Relaxed structures from a DFT study of these cases:
- a Si dangling bond (backed by three Si, a model of the Pb1 centre) with added F near the interface of nitrided SiO2 on Si(001)
- a Si dangling bond (backed by three Si, a model of the Pb1 centre) near the interface of nitrided SiO2 on Si(001)

They can include metastable forms and reference structures, such as a clean host or a free molecule. Learned potentials proposed many of the starting structures, and made any amorphous part.

A periodic cell (FH4N9O79Si169), relaxed in r2SCAN:
262
Lattice="12.1738 0 0 0 12.1738 0 0.1774 0.0424 29.7856" pbc="T T T"
O 0.723 5.762 0.125
O 4.861 9.851 0.17
O 7.218 2.585 0.315
Si 10.697 11.717 0.336
Si 1.614 0.283 0.37
Si 8.767 3.044 0.56
Si 4.016 5.35 0.564
Si 10.767 7.88 0.601
Si 6.361 10.362 0.611
Si 5.785 1.906 0.668
O 1.252 3.405 0.654
Si 8.492 6.995 0.737
Si 3.413 9.283 0.718
Si 0.068 6.334 1.559
Si 9.793 1.255 1.738
Si 1.403 2.199 1.753
Si 10.945 9.873 1.813
Si 4.861 3.65 1.92
Si 8.613 4.96 1.888
Si 3.77 7.288 1.856
Si 7.351 8.644 1.909
Si 6.107 0.031 2.006
Si 2.421 10.935 1.972
Si 11.642 1.831 3.111
Si 10.559 5.435 3.096
Si 1.848 6.739 3.11
Si 8.029 0.612 3.222
Si 6.745 4.319 3.206
Si 5.559 7.915 3.243
Si 0.598 10.297 3.249
Si 3.072 2.963 3.255
Si 9.168 9.283 3.25
Si 4.244 11.638 3.304
Si 9.857 7.323 4.449
Si 0.036 0.017 4.539
Si 7.383 2.47 4.541
Si 11.056 3.644 4.527
Si 2.431 4.878 4.489
Si 6.149 6.103 4.604
Si 1.261 8.495 4.58
Si 4.9 9.755 4.573
Si 3.702 1.241 4.694
Si 8.581 11.024 4.666
Si 9.21 3.075 5.898
Si 0.663 4.274 5.918
Si 4.271 5.484 5.885
Si 8.027 6.72 5.873
Si 11.608 7.911 5.918
Si 3.089 9.129 5.93
Si 6.725 10.375 5.944
Si 1.838 0.616 5.96
Si 5.575 1.857 5.954
Si 10.43 11.607 5.968
Si 6.141 0.019 7.312
Si 9.806 1.264 7.294
Si 1.262 2.466 7.298
Si 4.917 3.687 7.282
Si 8.602 4.905 7.268
Si 0.048 6.097 7.283
Si 3.693 7.298 7.281
Si 7.376 8.53 7.261
Si 11.024 9.745 7.289
Si 2.473 10.951 7.291
Si 7.984 0.625 8.643
Si 6.753 4.311 8.627
Si 5.538 7.911 8.623
Si 9.186 9.146 8.641
Si 4.301 11.576 8.646
Si 11.62 1.866 8.663
Si 3.094 3.067 8.651
Si 10.409 5.512 8.653
Si 1.871 6.704 8.655
Si 0.67 10.334 8.663
Si 3.685 1.229 9.994
Si 7.368 2.466 9.967
Si 11.03 3.702 10.011
Si 2.507 4.899 10.031
Si 6.151 6.12 10.027
Si 9.789 7.332 10.026
Si 1.262 8.511 10.042
Si 4.903 9.732 9.992
Si 8.579 10.966 10.002
Si 0.062 12.184 9.985
Si 5.529 1.853 11.302
Si 9.192 3.093 11.327
Si 6.732 10.343 11.336
Si 10.424 11.568 11.34
Si 1.871 0.603 11.369
Si 0.682 4.285 11.386
Si 4.327 5.541 11.41
Si 7.973 6.719 11.404
Si 11.601 7.93 11.411
Si 3.087 9.125 11.398
Si 9.839 1.259 12.626
Si 6.083 12.182 12.638
Si 1.311 2.442 12.719
Si 4.986 3.675 12.684
Si 8.588 4.871 12.75
Si 12.219 6.092 12.761
Si 3.711 7.357 12.834
Si 7.341 8.552 12.751
Si 10.998 9.777 12.767
Si 2.425 10.939 12.754
Si 7.96 0.661 13.858
Si 11.648 1.815 14.047
Si 3.188 3.055 14.023
Si 4.271 11.558 14.044
Si 6.771 4.251 14.117
Si 10.417 5.417 14.13
Si 9.159 9.183 14.105
Si 1.828 6.733 14.152
Si 5.568 7.979 14.204
Si 0.613 10.356 14.2
Si 8.527 11.133 15.312
Si 3.757 1.229 15.386
Si 7.41 2.36 15.366
Si 2.524 4.841 15.374
Si 9.789 7.288 15.381
Si 12.187 0.051 15.536
Si 11.043 3.568 15.497
Si 6.165 6.046 15.503
Si 1.181 8.524 15.603
Si 4.96 9.884 15.559
Si 5.755 1.285 16.631
Si 1.867 0.918 16.746
Si 9.365 2.413 16.68
Si 0.88 3.869 16.716
Si 4.171 5.819 16.734
Si 7.932 6.971 16.731
Si 6.619 11.227 16.703
Si 10.114 12.178 16.7
Si 3.187 8.891 16.812
Si 11.379 8.07 16.89
H 10.792 9.438 16.947
O 3.709 7.357 17.036
O 7.254 8.489 17.02
O 1.392 2.405 17.288
H 5.582 1.847 17.997
O 0.723 4.888 17.977
O 2.334 12.153 18.012
O 9.021 3.216 18.115
O 4.231 5.165 18.232
N 9.961 11.343 18.25
O 0.417 10.481 18.385
N 7.184 10.803 18.366
Si 7.043 9.098 18.526
N 3.009 9.488 18.454
Si 1.956 10.797 18.825
Si 8.412 6.684 19.029
O 5.569 8.721 19.034
Si 8.474 11.664 19.107
Si 11.195 7.466 19.246
Si 11.2 10.581 19.213
O 8.195 1.093 19.299
O 8.138 8.28 19.42
Si 8.381 2.696 19.516
Si 0.841 5.223 19.553
O 7.145 5.842 19.559
Si 4.073 8.737 19.618
Si 3.809 5.59 19.747
N 9.952 6.205 19.681
O 0.431 6.792 19.736
O 6.905 3.287 19.892
O 3.708 7.193 19.959
O 2.342 4.977 20.092
N 10.972 9.02 20.055
O 11.884 4.344 20.308
O 1.964 11.032 20.423
O 11.339 11.706 20.397
Si 6.545 4.729 20.555
O 8.762 11.148 20.623
Si 10.364 4.798 20.711
O 4.947 4.922 20.691
N 9.393 3.298 20.804
O 4.051 9.626 20.98
Si 10.09 11.673 21.433
Si 2.918 10.579 21.647
Si 10.742 9.012 21.792
O 7.334 4.984 21.951
O 9.826 0.895 22.103
O 9.432 8.185 22.247
Si 9.308 2.399 22.318
O 10.479 5.343 22.256
O 3.474 11.947 22.3
O 10.492 10.493 22.435
O 12.046 8.466 22.587
O 2.169 9.709 22.771
O 7.843 2.238 23.036
O 5.844 0.508 23.083
O 10.378 3.009 23.349
Si 7.044 5.642 23.399
Si 10.983 4.49 23.545
O 5.446 5.539 23.485
O 7.441 7.206 23.548
Si 4.305 0.321 23.559
O 0.418 4.445 23.617
Si 0.95 9.101 23.619
Si 8.748 8.158 23.727
Si 6.986 1.226 23.988
O 2.895 5.239 24.01
O 3.851 1.773 24.154
O 8.392 9.642 24.305
O 7.785 4.769 24.546
O 7.921 0.07 24.569
O 1.429 7.905 24.593
O 0.368 10.266 24.565
Si 1.57 4.642 24.722
Si 4.367 5.431 24.651
H 9.671 7.525 24.662
O 4.155 11.398 24.742
O 10.367 5.036 24.931
O 10.289 11.444 25.088
O 6.183 1.952 25.239
Si 8.734 10.989 25.154
Si 4.626 2.456 25.438
O 4.658 4.076 25.492
O 4.498 6.783 25.527
O 1.874 3.292 25.551
Si 8.967 4.633 25.652
Si 11.662 10.91 25.742
O 1.101 5.652 25.872
O 5.345 9.382 25.894
Si 0.892 7.225 25.961
Si 4.351 10.65 26.144
O 11.494 7.435 26.222
O 9.048 3.132 26.255
Si 5.248 7.859 26.482
O 0.355 12.047 26.49
O 2.962 10.014 26.711
O 8.362 10.758 26.709
O 6.73 7.363 26.806
N 3.769 2.038 26.898
O 8.699 5.641 26.864
O 11.257 9.874 26.908
Si 2.286 2.926 27.076
O 1.681 7.79 27.239
O 9.206 8.19 27.24
Si 10.803 8.395 27.318
O 4.851 11.741 27.252
O 10.794 1.481 27.478
Si 8.136 7.006 27.491
Si 9.391 2.259 27.586
O 1.15 2.015 27.737
Si 2.849 8.754 27.735
Si 12.24 0.837 27.762
H 7.262 1.339 27.778
O 4.278 7.975 27.778
N 8.228 1.043 27.854
Si 4.207 0.841 28.048
O 2.334 4.234 28.059
Si 8.44 11.544 28.123
O 9.537 3.305 28.835
O 11.331 8.082 28.8
O 9.86 11.324 28.9
O 2.945 0.409 28.972
O 5.343 1.475 29.012
O 7.293 10.847 29.028
F 5.167 5.535 29.07
O 7.945 6.805 29.067
O 2.544 9.208 29.243
N 0.211 0.101 29.346
Si 2.062 4.686 29.609

A periodic cell (FH4N9O79Si169), relaxed in HSE06:
262
Lattice="12.1738 0 0 0 12.1738 0 0.1774 0.0424 29.7856" pbc="T T T"
O 0.716 5.749 0.152
O 4.875 9.839 0.188
O 7.217 2.583 0.346
Si 10.701 11.73 0.343
Si 1.613 0.293 0.377
Si 8.764 3.045 0.578
Si 4.004 5.343 0.593
Si 10.766 7.884 0.619
Si 6.369 10.362 0.626
Si 5.782 1.907 0.683
O 1.247 3.398 0.679
Si 3.423 9.28 0.724
Si 8.501 6.992 0.756
Si 0.064 6.334 1.578
Si 9.794 1.257 1.753
Si 1.4 2.195 1.776
Si 10.944 9.882 1.821
Si 4.86 3.647 1.94
Si 8.613 4.959 1.907
Si 3.766 7.288 1.873
Si 7.353 8.642 1.919
Si 6.104 0.03 2.018
Si 2.422 10.934 1.97
Si 11.639 1.831 3.127
Si 10.559 5.436 3.108
Si 1.845 6.743 3.124
Si 8.028 0.611 3.231
Si 6.744 4.319 3.221
Si 3.071 2.96 3.271
Si 5.56 7.914 3.251
Si 9.169 9.286 3.256
Si 0.6 10.299 3.253
Si 4.239 11.637 3.31
Si 0.038 0.015 4.546
Si 7.383 2.468 4.548
Si 11.058 3.645 4.538
Si 2.431 4.879 4.497
Si 9.858 7.326 4.453
Si 6.149 6.104 4.613
Si 1.26 8.499 4.587
Si 4.899 9.755 4.576
Si 3.702 1.237 4.704
Si 8.58 11.024 4.673
Si 9.21 3.076 5.902
Si 0.664 4.274 5.924
Si 4.271 5.485 5.89
Si 8.029 6.721 5.876
Si 11.607 7.913 5.921
Si 3.089 9.129 5.933
Si 6.723 10.375 5.947
Si 1.837 0.614 5.966
Si 5.577 1.856 5.959
Si 10.431 11.606 5.972
Si 6.142 0.018 7.313
Si 9.808 1.264 7.294
Si 1.264 2.465 7.3
Si 4.918 3.687 7.282
Si 8.602 4.906 7.268
Si 0.048 6.099 7.283
Si 3.693 7.298 7.282
Si 7.376 8.53 7.26
Si 11.024 9.745 7.291
Si 2.474 10.95 7.292
Si 7.986 0.625 8.64
Si 6.753 4.312 8.625
Si 5.54 7.911 8.62
Si 9.186 9.145 8.638
Si 4.302 11.575 8.644
Si 11.621 1.866 8.662
Si 3.096 3.067 8.65
Si 10.409 5.513 8.65
Si 1.872 6.704 8.652
Si 0.672 10.332 8.661
Si 3.687 1.228 9.989
Si 7.37 2.466 9.961
Si 11.032 3.703 10.006
Si 2.508 4.899 10.027
Si 6.152 6.12 10.022
Si 9.789 7.331 10.02
Si 1.263 8.51 10.037
Si 4.904 9.731 9.986
Si 8.581 10.966 9.996
Si 0.065 12.183 9.979
Si 5.532 1.852 11.294
Si 9.194 3.094 11.318
Si 6.734 10.343 11.326
Si 10.426 11.566 11.329
Si 1.874 0.602 11.361
Si 0.683 4.286 11.38
Si 4.328 5.541 11.403
Si 7.974 6.718 11.396
Si 11.602 7.928 11.402
Si 3.089 9.123 11.389
Si 9.842 1.258 12.61
Si 6.085 12.181 12.627
Si 1.314 2.442 12.707
Si 4.989 3.674 12.674
Si 8.59 4.872 12.741
Si 7.342 8.553 12.739
Si 2.427 10.937 12.741
Si 12.218 6.093 12.752
Si 3.712 7.356 12.824
Si 11.001 9.775 12.753
Si 7.965 0.66 13.84
Si 11.65 1.813 14.027
Si 3.191 3.053 14.009
Si 4.274 11.554 14.028
Si 6.774 4.249 14.105
Si 10.417 5.418 14.122
Si 1.828 6.735 14.14
Si 9.163 9.181 14.088
Si 5.57 7.978 14.189
Si 0.615 10.353 14.184
Si 7.414 2.355 15.346
Si 8.536 11.132 15.29
Si 3.76 1.223 15.368
Si 2.523 4.84 15.355
Si 9.788 7.293 15.371
Si 12.191 0.051 15.513
Si 11.045 3.561 15.476
Si 6.167 6.049 15.485
Si 4.965 9.881 15.542
Si 1.182 8.525 15.591
Si 5.761 1.272 16.603
Si 1.868 0.914 16.725
Si 9.368 2.405 16.659
Si 0.881 3.861 16.694
Si 4.17 5.824 16.709
Si 7.928 6.978 16.72
Si 6.63 11.219 16.675
Si 10.12 12.178 16.676
Si 3.191 8.895 16.798
Si 11.376 8.086 16.875
H 10.794 9.458 16.923
O 3.711 7.362 17.005
O 7.239 8.486 17.01
O 1.393 2.4 17.26
H 5.587 1.831 17.969
O 0.72 4.877 17.953
O 2.329 12.148 17.99
O 9.03 3.208 18.092
O 4.23 5.172 18.205
N 9.972 11.35 18.227
N 7.198 10.806 18.335
N 3.014 9.49 18.44
O 0.423 10.469 18.38
Si 7.042 9.105 18.511
Si 1.96 10.798 18.813
Si 8.413 6.688 19.014
O 5.571 8.752 19.035
Si 8.483 11.671 19.077
Si 11.189 7.471 19.227
Si 11.201 10.579 19.195
O 8.202 1.097 19.271
O 8.133 8.279 19.4
Si 8.387 2.699 19.493
Si 0.839 5.226 19.524
O 7.159 5.836 19.55
Si 4.073 8.743 19.608
Si 3.812 5.594 19.719
N 9.953 6.21 19.663
O 0.427 6.793 19.699
O 6.912 3.287 19.871
O 3.722 7.195 19.932
N 10.964 9.021 20.039
O 2.342 4.989 20.061
O 11.884 4.35 20.282
O 1.979 11.045 20.407
O 11.347 11.703 20.374
Si 6.547 4.725 20.538
O 8.77 11.158 20.591
Si 10.368 4.802 20.693
O 4.949 4.92 20.657
N 9.392 3.307 20.785
O 4.035 9.614 20.978
Si 10.094 11.682 21.402
Si 2.913 10.579 21.641
Si 10.73 9.026 21.776
O 7.317 4.978 21.943
O 9.837 0.908 22.061
O 10.493 5.336 22.238
O 9.423 8.206 22.242
Si 9.312 2.402 22.297
O 3.476 11.936 22.306
O 10.481 10.508 22.41
O 12.032 8.487 22.576
O 2.149 9.719 22.761
O 7.854 2.225 23.023
O 5.839 0.516 23.073
O 10.383 3.008 23.327
Si 7.038 5.644 23.387
Si 10.982 4.487 23.534
O 5.44 5.555 23.474
O 7.447 7.202 23.535
Si 4.308 0.314 23.562
O 0.414 4.448 23.634
Si 0.929 9.121 23.612
Si 8.741 8.169 23.721
Si 6.983 1.227 23.977
O 2.892 5.257 24.014
O 3.843 1.759 24.163
O 8.374 9.644 24.313
O 7.773 4.771 24.537
O 7.905 0.067 24.569
Si 4.369 5.439 24.645
O 1.391 7.925 24.593
O 0.354 10.288 24.557
Si 1.572 4.657 24.729
H 9.671 7.543 24.653
O 4.176 11.392 24.745
O 10.346 5.031 24.91
O 10.27 11.436 25.09
O 6.179 1.958 25.22
Si 8.715 10.991 25.161
Si 4.624 2.458 25.432
O 4.659 4.077 25.47
O 4.519 6.782 25.527
O 1.885 3.314 25.561
Si 8.953 4.638 25.644
Si 11.644 10.91 25.741
O 1.111 5.672 25.874
O 5.344 9.386 25.916
Si 0.878 7.24 25.965
O 11.481 7.418 26.247
Si 4.355 10.658 26.155
O 9.044 3.149 26.271
Si 5.245 7.86 26.494
O 0.322 12.045 26.502
O 2.967 10.027 26.721
O 8.352 10.777 26.72
O 8.682 5.654 26.846
O 6.72 7.374 26.849
N 3.778 2.057 26.904
O 11.25 9.86 26.895
Si 2.29 2.934 27.083
O 1.664 7.823 27.234
O 9.2 8.189 27.251
Si 10.794 8.391 27.33
O 4.839 11.757 27.259
O 10.798 1.512 27.494
Si 8.134 7.005 27.505
Si 9.39 2.277 27.6
O 1.157 2.007 27.719
Si 2.845 8.764 27.736
Si 12.234 0.846 27.768
H 7.268 1.352 27.792
O 4.258 7.967 27.772
N 8.232 1.057 27.867
Si 4.207 0.859 28.057
O 2.322 4.225 28.086
Si 8.444 11.558 28.135
O 11.312 8.095 28.817
O 9.527 3.314 28.856
O 9.867 11.345 28.905
O 2.947 0.439 28.988
O 5.341 1.486 29.026
F 5.151 5.529 29.1
O 7.975 6.788 29.081
O 7.311 10.862 29.055
O 2.557 9.21 29.249
N 0.211 0.118 29.355
Si 2.051 4.676 29.634
